Relaxed structures from a DFT study of C substituting for Si at the coincidence interface of B20 CoSi(001) with O-terminated α-quartz SiO2(0001)

They can include metastable forms and reference structures, such as a clean host or a free molecule. Learned potentials proposed many of the starting structures, and made any amorphous part.

A periodic cell (CCo81O84Si115, net moment 26.6 μB), relaxed in r2SCAN with the first 53 atoms held:
281
Lattice="8.7644 0 0 -4.3822 17.5288 0 0.4487 0.4788 22.386" pbc="T T T"
Si 4.961 2.106 0.055
Si 5.24 7.024 0.192
Co 1.742 8.999 0.379
Si 0.798 11.449 0.407
Si 0.875 2.585 0.453
Si -3.545 15.672 0.505
Si 0.904 15.664 0.513
Co 1.72 0.313 0.612
Co 6.08 4.742 0.554
Co 1.71 4.808 0.555
Si 0.775 6.864 0.585
Co 6.117 9.206 0.722
Co 1.696 13.531 0.729
Co 6.09 0.322 0.773
Co -2.66 13.545 0.801
Si -0.496 4.602 1.247
Si 8.269 0.207 1.279
Si -0.508 8.976 1.32
Si 3.877 13.313 1.329
Si 3.868 0.141 1.441
Co 3.057 2.437 1.383
Si 3.843 4.599 1.356
Co -1.408 6.84 1.446
Co 3.075 6.915 1.446
Si 3.875 9.056 1.356
Co -1.292 11.284 1.366
Si -0.504 13.457 1.439
Co 7.423 2.461 1.516
Co 2.893 11.208 1.535
Co -1.381 15.606 1.588
Co 3.031 15.618 1.562
Si 5.923 9.866 20.24
Si 1.779 1.91 20.289
Si 1.935 6.838 20.293
Si 1.665 12.05 20.29
Si -2.712 14.77 20.303
Si 1.408 17.558 20.334
Si 5.902 5.007 20.362
O 5.599 11.293 20.96
O 2.257 5.487 21.055
O 2.32 0.68 21.152
O 5.605 1.396 21.216
O 0.958 2.953 21.24
O -2.026 13.551 21.185
O 5.63 6.295 21.336
O 5.339 15.816 21.296
O 1.158 16.252 21.252
O 1.503 8 21.426
O 6.083 8.739 21.401
O 1.635 10.843 21.438
O 1.351 13.187 21.415
O 6.093 3.86 21.544
Si -2.283 12.115 22.076
Co 0.808 1.553 2.697
Co 5.179 1.568 2.749
Si 1.697 3.8 2.683
Si 6.028 3.769 2.668
Co 0.808 5.936 2.724
Co 5.166 5.919 2.7
Si 6.022 8.149 2.738
Si 1.687 8.174 2.705
Co 0.768 10.271 2.674
Co 5.174 10.334 2.804
Si -2.739 12.513 2.782
Si 1.656 12.557 2.801
Co 5.142 14.698 2.812
Si -2.728 16.938 2.787
Si 1.68 16.926 2.805
Co 0.784 14.706 2.859
Si -1.338 5.957 3.517
Si 3.04 5.973 3.544
Si -1.367 10.353 3.54
Si 3.032 1.583 3.55
Si 7.429 1.584 3.563
Co -0.426 3.714 3.62
Co 3.932 3.712 3.607
Co -0.444 8.106 3.644
Co 3.924 8.109 3.64
Si 3.031 10.343 3.591
Si 3.029 14.729 3.638
Co -0.451 12.463 3.687
Co 3.903 12.479 3.728
Si -1.369 14.726 3.652
Co -0.439 16.869 3.711
Co 3.929 16.874 3.718
Co 6.122 4.643 4.826
Co 1.713 0.282 4.936
Co 6.123 0.279 4.938
Si 5.223 2.409 4.947
Co 1.733 4.634 4.865
Si 0.858 6.768 4.949
Si 5.224 6.767 4.92
Co 1.719 9.039 4.894
Co 6.102 9.011 4.895
Si 0.853 2.401 4.955
Si 0.832 11.148 4.998
Si 5.238 11.164 5.01
Co -2.682 13.411 4.965
Co 1.731 13.397 4.979
Si -3.558 15.554 5.052
Si 0.837 15.555 5.062
Si -0.505 4.614 5.731
Si 3.861 4.583 5.736
Si 3.842 0.198 5.844
Co 2.996 2.417 5.797
Co 7.347 2.471 5.771
Co -1.407 6.818 5.77
Co 2.993 6.807 5.81
Si 3.851 8.938 5.793
Si -0.539 8.964 5.778
Si -0.522 13.354 5.824
Si 8.222 0.232 5.869
Co -1.391 11.204 5.87
Co 2.94 11.226 5.888
Si 3.86 13.37 5.867
Co -1.422 15.63 5.867
Co 2.95 15.646 5.906
Co 5.21 5.9 7.037
Co 5.195 1.513 7.061
Co 0.77 1.552 7.101
Si 1.685 3.744 7.102
Co 0.852 5.89 7.08
Si 6.052 8.122 7.116
Co 0.824 10.199 7.097
Co 5.133 10.26 7.12
Si 6.105 3.81 7.164
Si 1.702 8.079 7.171
Si -2.744 12.515 7.213
Co 0.808 14.674 7.189
Co 5.117 14.733 7.237
Si -2.743 16.952 7.291
Si 1.647 12.461 7.411
Si 1.675 16.954 7.385
Si -1.416 14.637 7.842
Si 3.116 1.603 7.946
Co 3.984 3.715 7.879
Co -0.46 3.8 7.886
Si 7.331 1.706 7.96
Si 3.036 5.825 7.968
Si 7.392 5.889 7.977
Co -0.442 8.021 7.951
Si 2.993 10.244 7.982
Si -1.25 10.375 8.043
Co 3.907 12.445 8.038
Si 2.938 14.684 7.993
Co 3.9 8.01 8.068
Co -0.537 12.56 8.051
Co -0.497 16.794 8.209
Co 3.875 17.04 8.233
Co 6.156 8.998 9.188
Co 1.855 0.486 9.348
Si 5.37 6.728 9.275
Co 1.771 4.236 9.429
Si 0.879 6.65 9.388
Co 1.747 8.839 9.409
Co -2.73 13.356 9.364
Co 0.687 11.071 9.5
Si 5.239 11.065 9.481
Co 5.916 0.791 9.603
Co 6.374 3.4 9.551
Co 1.917 13.33 9.623
Co 1.717 15.961 9.574
Co -0.006 2.199 9.7
Si -2.617 15.742 9.664
Co -0.311 14.582 9.794
C 1.782 2.324 9.911
Si 4.321 4.561 9.891
Co 4.062 15.01 9.853
Co 3.528 2.349 10.042
Si -0.498 9.046 9.994
Co 2.968 11.007 10.03
Si -0.492 4.604 10.14
Co -1.293 6.851 10.113
Co 3.032 6.517 10.188
Si 4.036 8.965 10.167
Si -0.985 12.358 10.391
Si 3.421 17.281 10.439
Si -0.485 17.495 10.415
Si 4.066 12.859 10.609
Si 5.886 2.246 11.343
Si 1.618 14.661 11.375
Si 1.923 4.998 11.461
Si 1.643 9.971 11.477
O 4.09 8.008 11.586
O 0.252 4.877 11.943
O 4.002 17.572 11.948
O 7.181 6.738 11.981
O -1.256 12.077 12
O -0.922 17.07 11.968
O 4.406 2.529 12.1
O 4.362 12.778 12.234
O 0.188 14.776 12.215
O 0.197 9.946 12.293
O 2.649 14.73 12.644
O 6.848 2.049 12.66
O 2.613 4.36 12.781
O 2.541 9.64 12.823
Si -0.614 5.953 12.943
Si 3.692 8.547 13.089
Si -0.522 11.15 13.108
Si -0.395 16.02 13.095
Si 8.028 1.058 13.17
Si 3.771 3.38 13.342
Si 3.718 13.744 13.351
O 0.54 1.949 13.604
O 0.549 6.85 13.627
O 4.944 9.252 13.788
O 0.555 12.062 13.89
O 0.713 16.831 13.932
O 4.895 4.288 14.027
O 3.102 7.363 14.019
O 4.837 14.691 13.98
O 7.445 5.037 14.069
O -1.502 10.425 14.137
O -1.449 15.367 14.119
O 3.072 2.343 14.352
O 3.151 17.711 14.428
O 3.026 12.836 14.482
Si 1.681 7.065 14.758
Si 1.565 2.029 14.862
Si 6.068 9.645 14.866
Si -2.651 14.675 14.946
Si 6.185 4.573 14.959
Si 1.64 12.27 15.07
Si 1.792 17.143 15.089
O 1.548 0.581 15.542
O -2.371 13.161 15.468
O 1.835 5.728 15.631
O 6.581 8.286 15.579
O 6.55 3.209 15.734
O 1.258 8.309 15.694
O 1.963 10.864 15.773
O 1.14 3.184 15.904
O 2.131 15.769 15.859
O 5.819 5.758 15.993
O 5.499 10.678 15.971
O 5.592 0.747 16.087
O 1.061 13.347 16.132
O -2.996 15.552 16.244
Si 1.487 9.595 16.638
Si 5.884 12.115 16.611
Si 1.435 4.569 16.683
Si 6.1 7.193 16.675
Si 5.986 2.143 16.818
Si -3.021 17.076 16.758
Si 1.496 14.708 16.901
O 4.715 7.694 17.336
O 4.531 12.629 17.326
O 0.099 9.974 17.37
O 4.673 2.75 17.518
O 0.078 4.957 17.468
O 0.173 15.356 17.547
O 4.325 17.287 17.501
O 2.679 4.448 17.7
O 2.629 9.287 17.727
O -1.679 11.928 17.69
O -1.735 17.27 17.705
O 7.257 7.047 17.794
O 7.16 1.889 17.892
O 2.621 14.358 18.008
Si 3.816 8.464 18.429
Si -0.628 10.946 18.432
Si 3.767 3.608 18.544
Si 3.783 13.373 18.546
Si -0.669 16.364 18.498
Si 8.15 0.82 18.595
Si -0.537 5.989 18.551
O 0.692 1.562 19.139
O 0.344 17.445 19.135
O 4.735 9.53 19.228
O 0.47 11.839 19.223
O 4.742 4.651 19.33
O 0.664 6.774 19.27
O 4.907 14.196 19.337
O 3.205 7.409 19.467
O -1.429 10.004 19.477
O 3.055 12.277 19.511
O -1.481 15.419 19.514
O 3.043 2.64 19.58
O 7.314 5.174 19.616
O 2.914 17.575 19.73

A slab (CCo81O84Si115, net moment 20.9 μB), relaxed in r2SCAN with the first 53 atoms held:
281
Lattice="8.7644 0 0 -4.3822 17.5288 0 0 0 35.24" pbc="T T F"
Si 1.779 1.91 15.223
Si 1.935 6.838 15.227
Si 5.923 9.866 15.174
Si 1.665 12.05 15.224
Si -2.712 14.77 15.237
Si 5.79 0.029 15.268
Si 5.902 5.007 15.296
O 5.599 11.293 15.894
O 2.257 5.487 15.989
O 2.32 0.68 16.086
O -2.026 13.551 16.119
O 5.605 1.396 16.151
O 0.958 2.953 16.174
O -3.425 15.816 16.23
O 1.158 16.252 16.186
O 5.63 6.295 16.271
O 6.083 8.739 16.335
O 1.351 13.187 16.349
O 1.503 8 16.36
O 1.635 10.843 16.373
O 6.093 3.86 16.478
Si -2.283 12.115 17.011
Si 5.41 2.585 17.376
Si 5.689 7.503 17.513
Co 2.191 9.478 17.699
Si 1.246 11.928 17.727
Si 1.324 3.064 17.773
Si 1.353 16.142 17.834
Si -3.097 16.15 17.826
Co 2.169 0.791 17.932
Co 6.529 5.221 17.875
Co 2.159 5.287 17.875
Si 1.224 7.343 17.906
Co -2.199 9.685 18.043
Co 2.145 14.01 18.05
Co 6.538 0.801 18.093
Co -2.212 14.024 18.121
Si -0.047 0.686 18.599
Si -0.047 5.081 18.567
Si -0.059 9.455 18.641
Si 4.325 13.792 18.649
Co 3.506 2.916 18.703
Si 4.292 5.077 18.677
Si 4.324 9.534 18.676
Co -0.844 11.763 18.687
Si 4.316 0.619 18.761
Co 7.871 2.94 18.836
Co -0.959 7.318 18.767
Co 3.523 7.393 18.766
Si -0.055 13.936 18.759
Co 3.342 11.687 18.855
Co -0.933 16.084 18.909
Co 3.48 16.097 18.883
O 3.847 3.492 6.54
O -0.762 5.775 6.508
O 3.689 8.128 6.613
O -0.449 11.113 6.558
O -0.418 16.079 6.577
O 7.138 1.269 6.734
O 3.515 12.856 6.783
O 6.395 2.265 7.756
O 1.088 4.452 7.755
O 1.148 9.535 7.794
O 1.083 14.445 7.931
O 2.405 15.057 7.938
O 2.389 5.032 8.033
Si -0.183 5.536 7.995
Si 3.532 3.789 8.102
Si 3.532 8.802 8.073
O 2.456 10.1 8.08
Si -0.074 10.661 8.06
Si 3.467 13.761 8.116
Si -0.1 15.628 8.09
Si 7.65 1.365 8.27
O 4.853 14.474 8.536
O 0.299 2.003 8.617
O 4.867 9.472 8.677
O 0.432 6.817 8.757
O -1.313 9.955 8.809
O -1.335 14.924 8.85
O 2.893 2.54 8.916
O 4.759 4.423 8.935
O 7.417 4.911 8.928
O 0.469 11.821 9.041
O 0.45 16.812 9.046
O 3.005 7.645 9.076
O 7.364 0.181 9.315
O 2.986 12.825 9.347
Si -2.714 14.601 9.607
Si 1.509 2.202 9.674
Si 6.142 9.569 9.652
Si 6.116 4.531 9.798
Si 1.617 7.199 9.773
Si 1.66 12.228 10.037
Si 1.666 17.113 10.051
O 6.434 8.157 10.389
O -2.511 13.225 10.434
O 1.646 0.84 10.508
O 6.429 3.111 10.528
O 1.17 3.406 10.696
O 1.104 8.454 10.655
O -3.093 15.756 10.67
O 1.906 5.97 10.78
O 5.81 10.659 10.807
O 2.121 15.774 10.826
O 2.118 10.934 10.893
O 5.869 5.645 10.952
O 5.533 0.693 11.116
O 1.073 13.34 11.067
Si -2.839 12.094 11.52
Si -2.986 17.127 11.494
Si 1.47 4.678 11.628
Si 6.082 7.12 11.563
Si 1.504 9.651 11.636
Si 5.977 2.119 11.725
Si 1.543 14.67 11.846
O 4.726 7.604 12.306
O 4.548 12.438 12.306
O 0.097 4.951 12.443
O 0.124 10.056 12.366
O 4.403 17.291 12.358
O 4.724 2.753 12.509
O -1.699 17.086 12.469
O -1.662 12.012 12.648
O 0.267 15.277 12.613
O 7.231 1.903 12.729
O 2.684 4.42 12.658
O -1.492 7.059 12.676
O 2.613 9.194 12.711
O 2.715 14.295 12.899
Si 8.178 0.801 13.449
Si 3.836 8.405 13.372
Si -0.64 11.014 13.387
Si -0.652 16.328 13.415
Si 3.776 3.598 13.492
Si -0.541 6.014 13.468
Si 3.83 13.286 13.467
O 0.698 1.522 14.086
O 0.284 17.456 14.11
O 0.654 6.792 14.223
O 4.75 9.493 14.163
O 0.441 11.906 14.205
O 4.721 4.652 14.303
O 4.941 14.138 14.267
O -1.427 10.051 14.434
O 3.054 2.632 14.542
O 3.241 7.378 14.455
O 3.067 12.246 14.477
O -1.493 15.451 14.476
O 7.267 0.055 14.584
O 7.304 5.21 14.551
Co 1.253 2.034 20.027
Si 2.148 4.282 20.021
Si 6.48 4.252 20.013
Co 5.617 6.392 20.041
Si 2.133 8.645 20.034
Co 1.219 10.748 19.995
Co 5.624 2.053 20.084
Co 1.255 6.405 20.06
Si 6.476 8.623 20.073
Co 5.621 10.802 20.117
Si -2.292 12.987 20.094
Si 2.107 13.034 20.112
Co -3.164 15.185 20.117
Si -2.282 17.411 20.107
Si 2.137 17.418 20.123
Co 1.24 15.194 20.164
Si 3.481 2.084 20.88
Si 7.879 2.077 20.904
Si -0.892 6.439 20.865
Si 3.487 6.45 20.885
Si -0.92 10.822 20.86
Si 3.483 10.818 20.908
Si 3.494 15.204 20.942
Co 0.024 4.19 20.974
Co 4.378 4.199 20.956
Co 0.007 8.583 20.973
Co 4.376 8.577 20.984
Co 0.003 12.942 20.995
Co 4.355 12.945 21.032
Si -0.915 15.202 20.967
Co 0.008 17.353 21.041
Co 4.383 17.358 21.031
Co 2.182 0.754 22.232
Co 2.179 5.121 22.229
Co 6.566 5.116 22.193
Co -2.224 9.492 22.233
Co 2.17 9.527 22.226
Co 6.578 0.773 22.26
Si 1.317 2.888 22.305
Si 5.677 2.895 22.299
Si 1.304 7.25 22.284
Si 5.683 7.246 22.291
Si 1.278 11.627 22.303
Si 5.691 11.636 22.327
Co -2.207 13.87 22.264
Co 2.191 13.878 22.273
Si -3.073 16.02 22.335
Si 1.308 16.041 22.348
Si 4.295 0.719 23.147
Si -0.07 5.08 23.102
Si 4.313 5.077 23.106
Co -0.949 7.302 23.142
Si 4.312 9.443 23.13
Si -0.103 9.456 23.105
Si -0.088 13.829 23.131
Si -0.062 0.707 23.153
Co 3.45 2.938 23.162
Co 7.796 2.95 23.172
Co 3.437 7.309 23.16
Co -0.947 11.666 23.173
Co 3.419 11.693 23.186
Si 4.322 13.841 23.159
Co -0.945 16.121 23.212
Co 3.421 16.09 23.193
Co 1.259 2.022 24.447
Co 5.633 2.005 24.441
Co 1.249 6.378 24.43
Co 5.63 6.372 24.439
Co 1.246 10.735 24.416
Co -3.128 15.144 24.45
Co 1.239 15.156 24.435
Si 2.131 4.239 24.504
Si 6.522 4.256 24.538
Si 2.149 8.634 24.485
Si 6.497 8.616 24.514
Co 5.589 10.759 24.467
Si -2.245 12.983 24.534
Si 2.108 12.967 24.529
Si -2.281 17.366 24.615
Si 2.128 17.372 24.601
Si 3.48 2.082 25.327
Si 7.895 2.055 25.334
Si -0.878 6.443 25.325
Si 3.521 6.444 25.337
Co -0.02 8.591 25.29
Co -0.027 12.985 25.305
Si -0.881 15.187 25.336
Co 4.34 17.399 25.332
Co 0.004 4.212 25.352
Co 4.391 4.216 25.357
Co 4.368 8.579 25.374
Si -0.837 10.858 25.422
Si 3.47 10.872 25.397
Co 4.386 12.954 25.365
Si 3.566 15.261 25.422
Co -0.02 17.377 25.361
Co 2.153 13.919 26.529
Co 2.181 5.14 26.602
Co 6.564 5.17 26.634
Si 1.295 7.346 26.641
Co -2.231 9.528 26.61
Co 2.178 9.506 26.61
Co -2.16 13.809 26.646
Co 2.214 0.781 26.689
Co 6.535 0.804 26.652
Si 1.295 2.909 26.887
Si 5.686 2.981 26.932
Si 5.649 7.289 26.941
Co 1.059 11.519 26.942
Si 5.673 11.653 26.913
Co -3.269 16.058 26.972
Co 0.932 16 27.07
Si -0.044 0.707 27.487
Si 4.421 0.847 27.497
Co 7.872 2.925 27.459
Co 3.494 2.989 27.477
Si 4.324 5.153 27.535
Co -0.856 7.344 27.491
Co 3.4 7.311 27.5
Si -0.105 9.509 27.474
Si 4.309 9.505 27.542
Co 3.381 11.867 27.537
Si -0.044 13.81 27.477
Si 4.514 13.973 27.501
Si -0.079 5.052 27.597
Co 3.16 16.143 27.611
Si -1.204 16.219 27.61
C 1.507 12.907 28.144
Si 1.551 6.362 28.75
Si 2.579 14.234 28.875

A slab (Co81O84Si116, net moment 19.6 μB), relaxed in r2SCAN with the first 53 atoms held:
281
Lattice="8.7644 0 0 -4.3822 17.5288 0 0 0 35.24" pbc="T T F"
Si 1.779 1.91 15.223
Si 1.935 6.838 15.227
Si 5.923 9.866 15.174
Si 1.665 12.05 15.224
Si -2.712 14.77 15.237
Si 5.79 0.029 15.268
Si 5.902 5.007 15.296
O 5.599 11.293 15.894
O 2.257 5.487 15.989
O 2.32 0.68 16.086
O -2.026 13.551 16.119
O 5.605 1.396 16.151
O 0.958 2.953 16.174
O -3.425 15.816 16.23
O 1.158 16.252 16.186
O 5.63 6.295 16.271
O 6.083 8.739 16.335
O 1.351 13.187 16.349
O 1.503 8 16.36
O 1.635 10.843 16.373
O 6.093 3.86 16.478
Si -2.283 12.115 17.011
Si 5.41 2.585 17.376
Si 5.689 7.503 17.513
Co 2.191 9.478 17.699
Si 1.246 11.928 17.727
Si 1.324 3.064 17.773
Si 1.353 16.142 17.834
Si -3.097 16.15 17.826
Co 2.169 0.791 17.932
Co 6.529 5.221 17.875
Co 2.159 5.287 17.875
Si 1.224 7.343 17.906
Co -2.199 9.685 18.043
Co 2.145 14.01 18.05
Co 6.538 0.801 18.093
Co -2.212 14.024 18.121
Si -0.047 0.686 18.599
Si -0.047 5.081 18.567
Si -0.059 9.455 18.641
Si 4.325 13.792 18.649
Co 3.506 2.916 18.703
Si 4.292 5.077 18.677
Si 4.324 9.534 18.676
Co -0.844 11.763 18.687
Si 4.316 0.619 18.761
Co 7.871 2.94 18.836
Co -0.959 7.318 18.767
Co 3.523 7.393 18.766
Si -0.055 13.936 18.759
Co 3.342 11.687 18.855
Co -0.933 16.084 18.909
Co 3.48 16.097 18.883
O 3.845 3.49 6.537
O -0.76 5.772 6.503
O 3.688 8.13 6.609
O -0.451 11.116 6.557
O -0.418 16.079 6.574
O 7.137 1.268 6.73
O 3.516 12.852 6.782
O 1.087 4.449 7.75
O 6.393 2.263 7.752
O 1.147 9.534 7.788
O 1.082 14.441 7.924
O 2.403 15.055 7.935
O 2.387 5.027 8.036
Si -0.184 5.532 7.992
Si 3.53 3.784 8.1
Si 3.529 8.799 8.07
O 2.453 10.097 8.08
Si -0.076 10.659 8.057
Si 3.465 13.758 8.114
Si -0.101 15.623 8.086
Si 7.647 1.363 8.267
O 4.85 14.472 8.535
O 0.297 2 8.615
O 4.863 9.468 8.677
O 0.429 6.812 8.757
O -1.316 9.95 8.803
O -1.337 14.916 8.841
O 2.891 2.531 8.911
O 4.756 4.417 8.936
O 7.413 4.907 8.922
O 0.465 11.815 9.043
O 0.446 16.805 9.046
O 3.002 7.64 9.071
O 7.36 0.179 9.311
O 2.983 12.823 9.344
Si 6.141 9.565 9.649
Si -2.715 14.6 9.604
Si 1.506 2.202 9.671
Si 6.115 4.526 9.795
Si 1.614 7.201 9.771
Si 1.656 12.228 10.037
Si 1.662 17.111 10.048
O 6.433 8.154 10.387
O -2.513 13.226 10.435
O 1.64 0.846 10.516
O 6.431 3.108 10.526
O 1.102 8.463 10.643
O 1.171 3.415 10.684
O -3.089 15.759 10.662
O 1.9 5.98 10.789
O 5.812 10.658 10.803
O 2.121 15.775 10.827
O 5.87 5.642 10.948
O 2.117 10.939 10.898
O 5.529 0.691 11.112
O 1.068 13.343 11.061
Si -2.837 12.091 11.519
Si -2.984 17.126 11.494
Si 1.473 4.678 11.626
Si 6.086 7.115 11.56
Si 1.506 9.65 11.633
Si 5.979 2.115 11.723
Si 1.544 14.668 11.845
O 4.733 7.597 12.312
O 4.552 12.431 12.31
O 0.129 10.049 12.373
O 4.408 17.281 12.364
O 4.732 2.749 12.514
O 0.103 4.941 12.45
O -1.694 17.084 12.464
O 2.692 4.416 12.649
O -1.656 12.009 12.642
O 0.272 15.274 12.618
O 7.236 1.895 12.722
O -1.484 7.053 12.668
O 2.62 9.186 12.7
O 2.718 14.289 12.894
Si 8.18 0.795 13.449
Si 3.84 8.402 13.371
Si -0.637 11.012 13.387
Si -0.65 16.327 13.415
Si 3.779 3.596 13.49
Si -0.538 6.01 13.468
Si 3.832 13.283 13.467
O 0.699 1.521 14.087
O 0.284 17.456 14.11
O 0.655 6.791 14.223
O 4.75 9.492 14.162
O 0.442 11.906 14.204
O 4.721 4.652 14.303
O 4.941 14.137 14.267
O -1.427 10.051 14.434
O 3.053 2.633 14.54
O 3.241 7.379 14.456
O 3.068 12.245 14.478
O -1.494 15.452 14.475
O 7.267 0.054 14.585
O 7.304 5.21 14.551
Co 1.251 2.034 20.026
Si 2.147 4.28 20.02
Si 6.481 4.251 20.012
Co 5.62 6.392 20.04
Si 2.133 8.646 20.031
Co 1.224 10.75 19.993
Co 5.624 2.052 20.084
Co 1.259 6.404 20.059
Si 6.484 8.626 20.071
Co 5.622 10.803 20.119
Si -2.292 12.989 20.099
Si 2.108 13.035 20.115
Co -3.166 15.185 20.119
Si -2.285 17.409 20.107
Si 2.135 17.415 20.123
Co 1.239 15.193 20.167
Si 3.479 2.082 20.878
Si 7.877 2.074 20.904
Si -0.889 6.44 20.864
Si 3.491 6.449 20.881
Si -0.915 10.823 20.852
Si 3.485 10.821 20.91
Si 3.49 15.203 20.947
Co 0.022 4.189 20.972
Co 4.378 4.197 20.954
Co 0.003 8.585 20.972
Co 4.391 8.578 20.984
Co 0 12.94 20.998
Co 4.353 12.952 21.033
Si -0.918 15.2 20.967
Co 0.009 17.351 21.039
Co 4.377 17.354 21.033
Co 2.171 0.752 22.23
Co 2.181 5.117 22.224
Co 6.571 5.114 22.192
Co -2.212 9.515 22.24
Co 2.179 9.519 22.219
Co 6.576 0.768 22.265
Si 1.313 2.886 22.3
Si 5.677 2.894 22.297
Si 1.308 7.247 22.275
Si 5.691 7.243 22.293
Si 1.29 11.632 22.295
Si 5.686 11.645 22.328
Co -2.212 13.871 22.276
Co 2.19 13.882 22.282
Si -3.083 16.015 22.338
Si 1.303 16.037 22.359
Si 4.286 0.723 23.134
Si -0.068 5.078 23.1
Si 4.317 5.076 23.103
Co -0.944 7.306 23.145
Co 3.449 7.3 23.146
Si 4.316 9.443 23.125
Si -0.091 9.452 23.101
Si -0.082 13.832 23.125
Si -0.067 0.698 23.158
Co 3.444 2.945 23.155
Co 7.796 2.946 23.172
Co -0.954 11.669 23.205
Co 3.419 11.697 23.182
Si 4.317 13.842 23.171
Co -0.954 16.108 23.205
Co 3.417 16.086 23.217
Co 1.246 2.023 24.446
Co 5.628 2.009 24.432
Co 1.251 6.376 24.423
Co 5.638 6.371 24.439
Si 2.154 8.619 24.448
Co 1.257 10.741 24.396
Si 2.13 4.241 24.505
Si 6.521 4.256 24.537
Si 6.521 8.609 24.533
Co 5.627 10.74 24.458
Co 1.243 15.136 24.462
Co -3.136 15.152 24.469
Si -2.256 12.993 24.55
Si 2.134 12.973 24.577
Si -2.293 17.374 24.593
Si 2.116 17.363 24.611
Si 3.467 2.085 25.316
Si 7.888 2.053 25.335
Si -0.867 6.446 25.332
Si 3.526 6.443 25.33
Co -0.002 8.602 25.296
Co -0.027 12.968 25.305
Si -0.875 15.173 25.328
Co -0.057 17.398 25.317
Co 0.001 4.209 25.352
Co 4.389 4.218 25.356
Co 4.391 8.567 25.368
Si -0.806 10.835 25.438
Si 3.509 10.859 25.366
Co 4.391 12.968 25.371
Co 4.344 17.381 25.354
Si 3.548 15.241 25.455
Co 2.199 9.501 26.55
Co 6.52 0.812 26.639
Co 2.181 5.147 26.605
Co 6.572 5.176 26.635
Si 1.318 7.35 26.614
Co -2.186 9.526 26.638
Co 2.185 0.779 26.676
Co -2.182 13.838 26.668
Co 2.182 13.9 26.653
Si 1.282 2.91 26.889
Si 5.678 2.985 26.928
Co 1.126 11.616 26.879
Si 5.727 11.656 26.891
Si 5.668 7.291 26.958
Co 0.886 16.058 26.991
Co -3.357 16.015 27.077
Si -0.068 0.709 27.502
Si 4.396 0.848 27.468
Co 7.86 2.921 27.462
Co 3.482 2.987 27.47
Si 4.326 5.155 27.533
Co -0.82 7.347 27.514
Co 3.409 7.324 27.501
Si -0.032 9.506 27.533
Si 4.339 9.494 27.535
Co 3.495 11.704 27.485
Si -0.04 13.712 27.505
Si 4.361 13.908 27.537
Si -1.249 16.239 27.533
Si -0.078 5.033 27.602
Co 3.105 16.183 27.633
Si 1.476 6.42 28.745
Si 2.076 10.417 28.734
Si 1.634 14.839 28.832
